Relaxed structures from a DFT study of Y in place of Hf paired with a vacancy of O at the 180° domain wall on (010) in polar orthorhombic (Pca21) Hf0.5Zr0.5O2

They can include metastable forms and reference structures, such as a clean host or a free molecule. Learned potentials proposed many of the starting structures, and made any amorphous part.

The defect with the wall at one place (Hf35O143YZr36, charge +1), relaxed in r2SCAN+rVV10:
215
Lattice="5.0629 5.2509 0 -5.0629 5.2509 0 -0.0001 0.0004 45.5355" pbc="T T T"
O -1.251 4.092 0.017
O 3.812 4.093 0.017
O -3.786 6.316 0.028
O 1.277 6.316 0.028
Hf 0.058 2.56 1.217
Zr -2.424 5.344 1.245
Zr 2.639 5.344 1.245
Hf 0.058 7.811 1.217
O 1.784 1.96 2.241
O 1.784 7.211 2.24
O -0.745 0.824 2.284
O -0.745 6.075 2.284
O -0.832 3.485 2.79
O -3.366 4.548 2.843
O 1.698 4.548 2.843
O -0.832 8.736 2.79
Zr -2.541 2.807 3.885
Zr 2.522 2.807 3.885
Hf -0.011 5.143 3.906
Hf -0.011 10.393 3.906
O -1.252 1.469 4.899
O -3.799 6.489 4.896
O 1.264 6.489 4.896
O -1.252 6.72 4.899
O 1.266 3.871 5.254
O -1.249 4.084 5.252
O 3.814 4.084 5.253
O 1.266 9.122 5.254
Hf 0.001 2.508 6.247
Hf 0.001 7.759 6.247
Zr -2.528 5.447 6.253
Zr 2.535 5.447 6.253
O 1.808 1.984 7.241
O 1.808 7.235 7.241
O -0.714 0.773 7.268
O -0.714 6.024 7.268
O -0.709 3.396 7.929
O -0.709 8.647 7.929
O -3.251 4.614 7.955
O 1.812 4.614 7.955
Zr -2.528 2.826 8.926
Zr 2.535 2.826 8.926
Hf 0.002 5.136 8.935
Hf 0.002 10.387 8.934
O -1.258 1.464 9.946
O -3.806 6.502 9.944
O 1.257 6.502 9.944
O -1.258 6.715 9.946
O 1.267 3.865 10.3
O -1.25 4.104 10.296
O 3.813 4.104 10.296
O 1.267 9.116 10.3
Hf -0.018 2.527 11.277
Zr -2.547 5.44 11.295
Zr 2.516 5.44 11.295
Hf -0.018 7.778 11.277
O 1.673 1.92 12.363
O -0.859 6.135 12.417
O 4.204 6.134 12.416
O 1.673 7.17 12.363
O -0.751 3.465 12.907
O -3.286 4.59 12.949
O 1.777 4.59 12.949
O -0.75 8.716 12.907
Zr -2.429 2.737 13.932
Zr 2.635 2.737 13.932
Hf -5.003 5.204 13.961
Hf 0.06 5.204 13.961
O -1.28 1.494 15.195
O 1.283 3.713 15.17
O -1.234 4.197 15.203
O 3.829 4.198 15.202
O -3.833 6.418 15.221
O 1.23 6.418 15.22
O -1.28 6.744 15.197
O 1.283 8.964 15.17
Hf -0.046 2.718 16.372
Zr -2.612 5.172 16.392
Zr 2.451 5.173 16.392
Hf -0.045 7.969 16.374
O -1.781 3.314 17.42
O -1.782 8.564 17.42
O 0.745 4.472 17.458
O 0.742 9.726 17.455
O 0.784 1.825 18.005
O 3.318 5.965 18.049
O 0.784 7.077 18.004
O -1.747 5.962 18.052
Zr -2.542 7.726 19.043
Zr 2.526 7.728 19.045
Hf -0.004 0.148 19.062
Hf -0.006 5.391 19.064
O 1.243 3.819 20.082
O -1.269 4.038 20.083
O 3.789 4.04 20.076
O 1.246 9.085 20.076
O -1.293 1.412 20.445
O 1.219 6.462 20.444
O -3.845 6.462 20.458
O -1.298 6.663 20.45
Hf -0.023 2.779 21.416
Zr -2.557 5.093 21.411
Zr 2.503 5.091 21.401
Hf -0.031 8.049 21.386
O -1.854 3.296 22.407
O 0.653 4.534 22.422
O -1.847 8.549 22.428
O 0.654 9.789 22.434
O 3.201 5.899 23.136
O 0.652 7.163 23.108
O 0.655 1.915 23.177
O -1.884 5.921 23.164
Hf -0.032 0.164 24.116
Hf -0.024 5.456 24.075
Zr -2.551 7.722 24.107
Zr 2.466 7.699 24.058
O 1.229 3.909 25.052
O -1.278 4.029 25.063
O 1.245 9.123 25.056
O 3.779 4.032 25.152
O -1.329 1.415 25.439
O 1.209 6.465 25.513
O -1.301 6.67 25.495
O 1.187 1.302 25.643
Hf -0.116 2.883 26.262
Zr -2.548 5.089 26.485
Zr 2.515 5.075 26.486
Hf 0.004 8.041 26.47
O -4.268 4.491 27.417
O -1.748 3.349 27.487
O 0.765 4.275 27.562
O -1.725 8.619 27.586
O 3.279 6.047 28.076
O -1.904 5.978 28.205
O 0.672 7.069 28.153
Y 5.001 5.223 29.229
Hf -0.01 5.339 29.199
Zr 2.516 7.668 29.196
Zr -2.385 7.728 29.329
O 1.224 3.771 30.139
O -1.289 4.002 30.166
O 3.749 3.919 30.328
O 1.269 8.937 30.278
O -3.767 6.505 30.43
O 1.25 6.352 30.519
O -1.313 1.388 30.588
O -1.212 6.579 30.599
Hf -0.015 2.729 31.552
Zr -2.553 5.035 31.583
Zr 2.494 5.055 31.641
Hf 0.019 7.954 31.641
O -1.816 3.27 32.55
O 0.691 4.47 32.559
O -1.807 8.497 32.596
O 0.693 9.744 32.56
O 0.729 1.828 33.203
O 0.768 7.063 33.249
O -1.79 5.877 33.258
O 3.268 5.886 33.284
Hf 0.016 0.11 34.287
Hf 0.012 5.35 34.292
Zr -2.523 7.653 34.281
Zr 2.565 7.669 34.288
O 1.254 3.788 35.227
O -1.257 3.98 35.242
O 3.808 3.982 35.242
O 1.259 9.039 35.225
O -1.234 1.352 35.626
O -3.791 6.416 35.618
O 1.279 6.42 35.626
O -1.237 6.595 35.619
Hf 0.016 2.739 36.628
Zr -2.522 5.035 36.635
Zr 2.545 5.035 36.631
Hf 0.013 7.987 36.618
O -1.812 3.244 37.582
O 0.711 4.479 37.608
O -1.814 8.491 37.58
O 0.71 9.729 37.606
O 0.719 1.845 38.286
O -1.804 5.875 38.313
O 3.26 5.876 38.312
O 0.715 7.1 38.287
Hf 0.014 0.107 39.313
Hf 0.014 5.36 39.313
Zr -2.519 7.669 39.309
Zr 2.542 7.668 39.309
O 1.26 3.784 40.287
O -1.255 3.991 40.286
O 3.808 3.991 40.287
O 1.26 9.035 40.288
O -3.789 6.402 40.649
O 1.274 6.402 40.649
O -1.242 1.371 40.65
O -1.242 6.622 40.651
Hf 0.026 2.725 41.652
Zr -2.506 5.057 41.673
Zr 2.556 5.057 41.674
Hf 0.027 7.976 41.653
O -1.702 3.304 42.69
O -4.236 4.397 42.739
O 0.827 4.397 42.739
O -1.701 8.556 42.69
O 0.764 1.8 43.269
O -1.765 5.9 43.309
O 3.298 5.9 43.309
O 0.764 7.051 43.269
Hf -0.031 0.057 44.343
Hf -0.031 5.308 44.343
Zr -2.608 7.768 44.32
Zr 2.455 7.769 44.32
O -1.237 1.546 45.521
O 1.258 3.77 45.515
O -1.237 6.797 45.521
O 1.258 9.021 45.516

The defect with the wall at one place (Hf35O143YZr36, charge +1), relaxed in r2SCAN+rVV10:
215
Lattice="5.0629 5.2509 0 -5.0629 5.2509 0 -0.0001 0.0004 45.5355" pbc="T T T"
O 1.201 3.751 0.002
O -1.31 4.084 0.018
O 3.753 4.085 0.019
O -3.918 6.3 0
O 1.144 6.3 0
O 1.201 9.003 0.001
Hf -0.045 2.529 1.167
Zr -2.541 5.322 1.185
Zr 2.521 5.324 1.187
Hf -0.042 7.781 1.17
O 1.677 1.92 2.229
O 1.688 7.18 2.22
O -0.844 6.031 2.263
O 4.222 6.027 2.259
O -0.879 3.421 2.796
O -3.409 4.53 2.848
O 1.65 4.527 2.845
O -0.876 8.674 2.801
Zr -2.613 2.769 3.841
Zr 2.448 2.767 3.835
Hf -0.088 5.102 3.856
Hf -0.078 10.361 3.854
O -1.337 1.422 4.885
O -3.876 6.449 4.903
O 1.174 6.453 4.871
O -1.347 6.676 4.889
O -1.311 4.048 5.237
O 3.756 4.043 5.234
O 1.21 3.82 5.253
O 1.209 9.083 5.255
Hf -0.069 2.455 6.215
Zr -2.597 5.399 6.217
Zr 2.469 5.394 6.193
Hf -0.082 7.725 6.188
O -0.778 5.996 7.244
O 4.283 5.963 7.247
O 1.713 7.177 7.198
O 1.702 1.913 7.31
O -0.787 3.36 7.883
O 1.771 4.566 7.939
O -0.746 8.614 7.927
O -3.292 4.603 7.982
Zr -2.633 2.749 8.84
Zr 2.508 2.79 8.928
Hf -0.021 5.092 8.854
Hf -0.046 10.341 8.921
O -1.329 1.409 9.813
O 1.209 6.424 9.93
O -1.308 6.637 9.908
O -1.3 3.992 10.207
O -3.845 6.477 10.235
O 1.216 3.785 10.317
O 3.766 4.054 10.282
O 1.22 9.034 10.275
Hf -0.215 2.5 11.168
Zr -2.489 5.25 11.221
Zr 2.48 5.402 11.308
Hf -0.062 7.704 11.294
O 4.241 6.078 12.198
O -0.84 5.997 12.306
O 1.718 7.182 12.312
O -0.744 3.375 12.92
O -3.204 4.654 12.949
O -0.892 8.577 12.906
O 1.722 4.42 12.955
Zr -2.558 2.835 14.019
Hf -0.03 5.135 14.011
Y -0.04 10.422 14.003
Zr 2.589 2.929 14.234
O 1.32 1.405 14.936
O 1.267 6.514 14.96
O -1.211 6.7 15.001
O -1.305 1.539 15.065
O -1.267 4.111 15.323
O 1.221 3.996 15.435
O 1.283 9.134 15.405
O 3.744 4.006 15.493
Hf -0.007 2.539 16.388
Zr -2.535 5.474 16.38
Zr 2.513 5.517 16.427
Hf 0.022 7.751 16.41
O -0.658 0.759 17.349
O 1.841 2.023 17.321
O -0.69 6.003 17.366
O 1.825 7.257 17.368
O -0.715 3.407 18.05
O -3.233 4.64 18.081
O 1.832 4.637 18.108
O -0.674 8.632 18.087
Zr 2.523 2.841 19.079
Zr -2.547 2.858 19.101
Hf -0.013 5.141 19.093
Hf -0.011 10.39 19.082
O -1.262 1.457 20.026
O -3.807 6.532 20.027
O 1.252 6.534 20.037
O -1.262 6.703 20.037
O 1.238 3.903 20.432
O -1.276 4.079 20.43
O 3.786 4.079 20.431
O 1.24 9.166 20.437
Hf -0.017 2.511 21.418
Zr -2.549 5.473 21.431
Zr 2.515 5.466 21.427
Hf -0.019 7.765 21.42
O -0.711 0.769 22.404
O 1.808 2.007 22.381
O -0.713 6.024 22.409
O 1.81 7.26 22.379
O -0.718 3.398 23.089
O -3.259 4.63 23.119
O 1.803 4.629 23.116
O -0.718 8.649 23.092
Zr -2.552 2.835 24.105
Zr 2.512 2.836 24.107
Hf -0.021 5.141 24.11
Hf -0.021 10.392 24.11
O -1.273 1.465 25.087
O -3.821 6.512 25.088
O 1.242 6.512 25.087
O -1.274 6.716 25.089
O -1.283 4.1 25.449
O 1.232 3.879 25.453
O 3.779 4.101 25.45
O 1.232 9.13 25.453
Hf -0.042 2.527 26.449
Hf -0.042 7.778 26.449
Zr -2.571 5.443 26.47
Zr 2.491 5.444 26.47
O 1.679 1.943 27.493
O -0.849 6.109 27.543
O 4.214 6.109 27.542
O 1.68 7.194 27.492
O -0.784 3.451 28.068
O -3.317 4.603 28.11
O 1.746 4.603 28.11
O -0.783 8.702 28.068
Zr -2.475 2.735 29.114
Zr 2.588 2.735 29.114
Hf 0.011 5.194 29.139
Hf 0.011 10.445 29.139
O -1.289 1.48 30.319
O 1.217 3.704 30.32
O -1.289 6.731 30.32
O 1.217 8.955 30.321
O -1.296 4.186 30.362
O 3.767 4.186 30.362
O -3.844 6.41 30.359
O 1.219 6.41 30.359
Hf -0.087 2.695 31.547
Hf -0.087 7.946 31.548
Zr -2.665 5.156 31.574
Zr 2.398 5.156 31.574
O -1.819 3.289 32.574
O 0.71 4.435 32.616
O -1.819 8.54 32.574
O 0.71 9.686 32.616
O 0.781 1.776 33.135
O 0.781 7.027 33.135
O -1.748 5.95 33.186
O 3.315 5.95 33.186
Hf -0.032 0.11 34.237
Hf -0.031 5.361 34.237
Zr -2.565 7.697 34.216
Zr 2.498 7.697 34.216
O 1.209 3.785 35.235
O -1.307 4.014 35.232
O 3.756 4.014 35.232
O 1.209 9.036 35.235
O -1.313 1.381 35.591
O -3.86 6.42 35.59
O 1.202 6.42 35.59
O -1.313 6.632 35.591
Hf -0.05 2.745 36.578
Zr -2.583 5.056 36.583
Zr 2.48 5.056 36.583
Hf -0.05 7.996 36.578
O -1.858 3.268 37.577
O 0.663 4.479 37.604
O -1.859 8.519 37.577
O 0.664 9.73 37.604
O 0.65 1.857 38.266
O -1.871 5.89 38.292
O 3.192 5.89 38.292
O 0.65 7.108 38.266
Hf -0.063 0.116 39.265
Hf -0.064 5.367 39.265
Zr -2.596 7.678 39.256
Zr 2.467 7.678 39.256
O 1.195 3.787 40.284
O -1.319 4.002 40.281
O 3.744 4.002 40.281
O 1.195 9.038 40.284
O -1.334 1.388 40.635
O -3.88 6.397 40.631
O 1.183 6.397 40.631
O -1.334 6.639 40.635
Hf -0.049 2.725 41.609
Zr -2.583 5.062 41.625
Zr 2.48 5.062 41.625
Hf -0.05 7.976 41.608
O -1.733 3.339 42.705
O -1.733 8.59 42.705
O 0.8 4.36 42.76
O 0.8 9.611 42.76
O 0.675 1.781 43.239
O 0.675 7.031 43.239
O -1.852 5.919 43.281
O 3.211 5.919 43.279
Zr 2.347 2.516 44.261
Hf -0.144 5.295 44.288
Hf 4.919 5.295 44.289
Zr 2.345 7.767 44.26
O -1.374 1.537 45.505
O -1.374 6.788 45.508

The defect with the wall at one place (Hf35O143YZr36, charge +1), relaxed in r2SCAN+rVV10:
215
Lattice="5.0629 5.2509 0 -5.0629 5.2509 0 -0.0001 0.0004 45.5355" pbc="T T T"
O -1.254 4.101 0.019
O 3.808 4.101 0.019
O -3.816 6.325 0.018
O 1.246 6.325 0.018
Hf 0.038 2.565 1.196
Zr -2.447 5.353 1.221
Zr 2.616 5.353 1.221
Hf 0.038 7.816 1.196
O 1.768 1.971 2.229
O 1.768 7.222 2.229
O -0.761 0.825 2.271
O -0.762 6.076 2.271
O -0.829 3.48 2.793
O -3.363 4.565 2.843
O 1.7 4.565 2.843
O -0.829 8.731 2.793
Zr -2.553 2.815 3.865
Zr 2.51 2.815 3.865
Hf -0.022 5.149 3.886
Hf -0.022 10.4 3.886
O -1.27 1.474 4.891
O -3.817 6.499 4.888
O 1.246 6.499 4.888
O -1.27 6.725 4.891
O 1.258 3.879 5.248
O -1.258 4.093 5.247
O 3.805 4.092 5.247
O 1.258 9.13 5.247
Hf -0.012 2.517 6.227
Zr -2.541 5.455 6.232
Zr 2.522 5.455 6.232
Hf -0.012 7.768 6.227
O 1.791 1.99 7.235
O 1.791 7.241 7.234
O -0.731 0.784 7.261
O -0.732 6.036 7.263
O -0.716 3.402 7.921
O -3.259 4.624 7.947
O 1.805 4.623 7.948
O -0.715 8.653 7.922
Zr -2.536 2.836 8.904
Zr 2.529 2.835 8.906
Hf -0.004 5.145 8.914
Hf -0.005 10.396 8.914
O -1.271 1.474 9.94
O -3.818 6.509 9.941
O 1.244 6.51 9.938
O -1.27 6.726 9.946
O 1.265 3.869 10.292
O -1.253 4.12 10.284
O 3.811 4.119 10.287
O 1.265 9.121 10.292
Hf -0.029 2.537 11.256
Zr -2.555 5.447 11.278
Zr 2.507 5.449 11.276
Hf -0.025 7.79 11.26
O 1.635 1.912 12.373
O -0.893 6.168 12.431
O 4.173 6.161 12.422
O 1.646 7.168 12.364
O -0.763 3.489 12.882
O -3.294 4.596 12.938
O 1.769 4.59 12.934
O -0.757 8.741 12.891
Zr -2.423 2.742 13.908
Zr 2.642 2.741 13.901
Hf -5 5.223 13.942
Hf 0.06 5.209 13.938
O -1.293 1.505 15.189
O 1.291 3.704 15.156
O -1.22 4.2 15.191
O 3.836 4.205 15.191
O -3.856 6.416 15.247
O 1.212 6.426 15.209
O -1.303 6.755 15.204
O 1.292 8.971 15.157
Hf -0.056 7.993 16.34
Hf -0.04 2.719 16.369
Zr -2.607 5.172 16.376
Zr 2.445 5.179 16.361
O -1.79 3.317 17.398
O -4.337 4.498 17.442
O 0.721 4.492 17.421
O -1.782 8.572 17.431
O 3.311 5.952 18.016
O 0.762 7.088 17.979
O 0.758 1.856 18.067
O -1.783 5.967 18.06
Hf -0.001 5.436 19.024
Zr 2.483 7.727 18.994
Hf -0.013 0.153 19.067
Zr -2.532 7.747 19.052
O 1.236 3.885 20.029
O -1.266 4.054 20.041
O 1.252 9.101 20.03
O 3.787 4.064 20.132
O -1.329 1.441 20.363
O 1.212 6.45 20.45
O -1.297 6.693 20.436
O 1.18 1.282 20.597
Hf -0.116 2.874 21.233
Zr -2.539 5.098 21.445
Hf 0.014 8.039 21.432
Zr 2.518 5.089 21.45
O -4.229 4.47 22.397
O -1.72 3.373 22.464
O 0.802 4.255 22.54
O -1.685 8.64 22.571
O 3.34 6.084 23
O 0.714 7.041 23.09
O -1.88 5.997 23.154
Y 5.002 5.214 24.183
Hf -0.007 5.333 24.154
Zr 2.525 7.671 24.151
Zr -2.385 7.735 24.29
O 1.221 3.764 25.111
O -1.29 4.007 25.132
O 1.27 8.927 25.24
O 3.746 3.923 25.297
O -3.765 6.495 25.385
O -1.314 1.388 25.543
O 1.252 6.345 25.474
O -1.21 6.585 25.555
Hf -0.018 2.724 26.515
Zr -2.554 5.036 26.542
Zr 2.491 5.054 26.604
Hf 0.02 7.952 26.602
O -1.813 3.268 27.513
O 0.693 4.465 27.524
O 0.697 9.741 27.523
O -1.802 8.496 27.563
O 0.734 1.824 28.164
O -1.786 5.876 28.218
O 3.273 5.884 28.246
O 0.774 7.057 28.208
Hf 0.018 0.107 29.248
Zr -2.521 7.65 29.243
Zr 2.568 7.667 29.249
Hf 0.013 5.348 29.253
O 1.255 3.787 30.189
O -1.256 3.976 30.202
O 3.809 3.979 30.204
O 1.26 9.038 30.185
O -1.233 1.348 30.59
O -3.792 6.415 30.581
O 1.278 6.42 30.59
O -1.237 6.59 30.582
Hf 0.014 2.739 31.587
Zr -2.523 5.03 31.595
Zr 2.544 5.031 31.59
Hf 0.012 7.988 31.578
O -1.823 3.235 32.536
O -1.825 8.482 32.534
O 0.699 4.484 32.562
O 0.699 9.733 32.56
O 0.713 1.849 33.253
O -1.81 5.868 33.28
O 3.254 5.869 33.279
O 0.708 7.104 33.255
Hf 0.02 0.112 34.275
Hf 0.02 5.365 34.275
Zr -2.512 7.66 34.27
Zr 2.548 7.659 34.27
O 1.267 3.797 35.226
O -1.249 3.973 35.224
O 3.814 3.974 35.225
O 1.267 9.049 35.227
O -1.239 1.346 35.623
O -3.786 6.425 35.622
O 1.277 6.425 35.623
O -1.238 6.597 35.624
Hf 0.016 2.742 36.603
Zr -2.515 5.035 36.613
Zr 2.548 5.035 36.614
Hf 0.017 7.993 36.605
O -1.812 3.247 37.573
O 0.709 4.483 37.6
O -1.811 8.498 37.573
O 0.709 9.734 37.6
O 0.706 1.856 38.282
O -1.815 5.877 38.309
O 3.248 5.877 38.309
O 0.707 7.107 38.283
Hf 0.007 0.113 39.294
Hf 0.007 5.364 39.294
Zr -2.527 7.671 39.29
Zr 2.536 7.671 39.29
O 1.257 3.79 40.281
O -1.258 3.995 40.28
O 3.805 3.995 40.28
O 1.257 9.041 40.282
O -1.254 1.377 40.645
O -3.801 6.406 40.642
O 1.262 6.405 40.642
O -1.254 6.628 40.645
Hf 0.019 2.73 41.633
Hf 0.019 7.981 41.633
Zr -2.514 5.062 41.654
Zr 2.549 5.062 41.654
O -1.699 3.317 42.689
O -4.233 4.393 42.74
O 0.83 4.393 42.74
O -1.699 8.568 42.689
O 0.748 1.801 43.257
O -1.781 5.907 43.3
O 3.282 5.907 43.3
O 0.748 7.052 43.257
Hf -0.051 0.062 44.323
Zr 2.433 2.525 44.296
Hf -0.051 5.313 44.323
Zr 2.432 7.776 44.296
O -1.267 1.555 45.51
O 1.254 3.779 45.515
O -1.267 6.806 45.51
O 1.254 9.03 45.515

The defect with the wall at one place (Hf35O143YZr36, charge +1), relaxed in r2SCAN+rVV10:
215
Lattice="5.0629 5.2509 0 -5.0629 5.2509 0 -0.0001 0.0004 45.5355" pbc="T T T"
O -1.27 4.111 0.028
O 3.793 4.111 0.028
O -3.834 6.334 0.023
O 1.229 6.334 0.023
Hf 0.026 2.576 1.2
Zr -2.457 5.369 1.225
Zr 2.606 5.369 1.225
Hf 0.026 7.827 1.2
O 1.764 1.99 2.232
O 1.764 7.241 2.232
O -0.767 0.837 2.276
O -0.767 6.088 2.276
O -0.823 3.494 2.803
O -0.823 8.745 2.803
O -3.359 4.582 2.852
O 1.704 4.582 2.852
Zr -2.548 2.831 3.87
Zr 2.515 2.83 3.87
Hf -0.018 5.166 3.893
Hf -0.018 10.417 3.893
O -1.259 1.49 4.895
O -3.807 6.518 4.892
O 1.256 6.518 4.892
O -1.259 6.741 4.896
O 1.268 3.9 5.256
O -1.247 4.106 5.256
O 3.816 4.106 5.256
O 1.268 9.151 5.256
Hf 0.005 2.532 6.233
Zr -2.525 5.477 6.237
Zr 2.538 5.476 6.237
Hf 0.005 7.783 6.233
O 1.829 2.02 7.23
O 1.828 7.27 7.23
O -0.693 0.791 7.257
O -0.694 6.043 7.258
O -0.682 3.416 7.938
O -0.681 8.667 7.939
O -3.225 4.65 7.963
O 1.839 4.65 7.964
Zr -2.515 2.862 8.913
Zr 2.549 2.861 8.914
Hf 0.017 5.159 8.925
Hf 0.016 10.409 8.925
O -1.242 1.477 9.918
O -3.788 6.551 9.917
O 1.273 6.551 9.919
O -1.242 6.729 9.924
O -3.771 3.925 10.314
O 1.292 3.923 10.314
O -1.226 4.107 10.31
O 3.838 4.104 10.314
Hf 0.02 2.537 11.255
Zr -2.508 5.493 11.259
Zr 2.556 5.492 11.262
Hf 0.025 7.791 11.26
O -0.668 0.801 12.29
O 1.84 2.023 12.273
O -0.682 6.064 12.303
O 1.854 7.281 12.265
O -0.647 3.425 12.967
O -3.19 4.667 13.004
O 1.877 4.66 13.001
O -0.635 8.672 12.983
Zr -2.478 2.882 13.938
Zr 2.587 2.865 13.938
Hf 0.053 5.168 13.947
Hf 0.062 10.433 13.95
O -1.209 1.504 14.948
O -3.744 6.545 15.002
O 1.297 6.56 14.958
O -1.217 6.747 14.997
O 1.336 3.906 15.34
O 3.88 4.131 15.327
O -1.191 4.153 15.323
O -3.722 3.927 15.369
Hf 0.042 2.549 16.293
Zr -2.476 5.486 16.345
Zr 2.596 5.487 16.285
Hf 0.044 7.818 16.266
O 1.758 7.23 17.332
O -0.728 0.87 17.364
O 1.72 1.979 17.46
O -0.781 6.234 17.486
O -0.719 3.558 17.879
O 1.879 4.647 17.98
O -0.602 8.812 17.96
O -3.164 4.731 18.098
Zr -2.409 2.807 18.883
Zr -2.251 8.083 18.913
Hf 0.147 5.176 18.97
Hf -4.96 5.262 19.054
O -1.092 1.604 19.872
O 1.333 3.606 20.199
O 1.358 6.317 20.229
O -1.246 6.754 20.219
O 1.306 8.907 20.214
O -1.131 4.147 20.292
O 3.872 4.237 20.312
O -3.951 6.249 20.816
Hf -0.121 2.618 21.358
Hf 0.053 7.864 21.445
Zr -2.486 5.051 21.523
Zr 2.417 5.055 21.561
O 3.746 6.332 22.564
O -3.805 3.982 22.701
O -1.331 8.756 22.73
O -1.294 3.601 22.768
O 1.194 3.856 22.75
O 1.005 6.568 22.797
O -1.762 6.181 23.018
Y 4.923 5.11 24.049
Hf -0.124 5.168 24.105
Zr 2.428 7.761 24.056
Zr -2.516 7.823 24.228
O 1.053 3.686 25.224
O -1.453 4.072 25.219
O -3.831 6.4 25.233
O 3.58 3.995 25.293
O 1.155 6.27 25.34
O 1.147 8.831 25.26
O 3.655 6.673 25.368
O -1.301 6.624 25.468
Hf -0.199 2.673 26.53
Zr -2.712 5.091 26.537
Zr 2.321 5.073 26.594
Hf -0.126 7.915 26.595
O -1.908 3.28 27.538
O 0.606 9.702 27.528
O 0.606 4.415 27.57
O -1.88 8.518 27.572
O 0.712 1.762 28.089
O 0.738 6.995 28.134
O -1.832 5.903 28.176
O 3.246 5.926 28.167
Hf -0.082 0.088 29.225
Hf -0.09 5.332 29.245
Zr -2.619 7.653 29.224
Zr 2.465 7.662 29.235
O 1.152 3.762 30.195
O -1.361 3.981 30.204
O 3.703 3.987 30.2
O 1.153 9.016 30.179
O -3.894 6.398 30.554
O 1.176 6.403 30.567
O -1.341 6.599 30.568
O 3.728 6.598 30.565
Hf -0.085 2.726 31.582
Zr -2.624 5.031 31.59
Zr 2.446 5.028 31.587
Hf -0.086 7.979 31.573
O -1.91 3.235 32.534
O -1.907 8.485 32.535
O 0.614 4.472 32.562
O 0.614 9.724 32.557
O 0.641 1.839 33.24
O 0.634 7.095 33.242
O -1.886 5.867 33.27
O 3.18 5.869 33.268
Hf -0.058 0.108 34.27
Hf -0.058 5.361 34.27
Zr -2.589 7.657 34.266
Zr 2.471 7.656 34.265
O 1.194 3.793 35.224
O -1.323 3.972 35.223
O 3.74 3.973 35.224
O 1.193 9.045 35.224
O -3.86 6.419 35.616
O 1.204 6.42 35.617
O -1.312 6.597 35.619
O 3.752 6.597 35.617
Hf -0.052 2.738 36.602
Zr -2.583 5.036 36.612
Zr 2.479 5.036 36.613
Hf -0.051 7.99 36.603
O -1.873 3.248 37.572
O 0.647 4.48 37.599
O -1.872 8.499 37.573
O 0.648 9.731 37.599
O 0.653 1.856 38.279
O -1.869 5.876 38.306
O 3.194 5.876 38.306
O 0.653 7.107 38.279
Hf -0.044 0.115 39.294
Hf -0.044 5.366 39.294
Zr -2.578 7.671 39.29
Zr 2.485 7.671 39.29
O 1.212 3.792 40.282
O -1.304 3.997 40.281
O 3.759 3.997 40.282
O 1.212 9.043 40.282
O -1.299 1.381 40.644
O -3.847 6.406 40.641
O 1.216 6.406 40.641
O -1.299 6.632 40.645
Hf -0.022 2.731 41.634
Hf -0.022 7.982 41.634
Zr -2.554 5.066 41.657
Zr 2.509 5.066 41.657
O -1.735 3.32 42.689
O 0.792 4.396 42.74
O -1.735 8.571 42.689
O 0.792 9.647 42.74
O 0.722 1.806 43.258
O -1.809 5.908 43.303
O 3.254 5.908 43.303
O 0.722 7.058 43.258
Zr 2.408 2.53 44.299
Hf -0.073 5.322 44.327
Hf 4.99 5.322 44.327
Zr 2.408 7.78 44.299
O -1.283 1.566 45.512
O 1.237 3.789 45.515
O -1.283 6.817 45.512
O 1.237 9.04 45.515
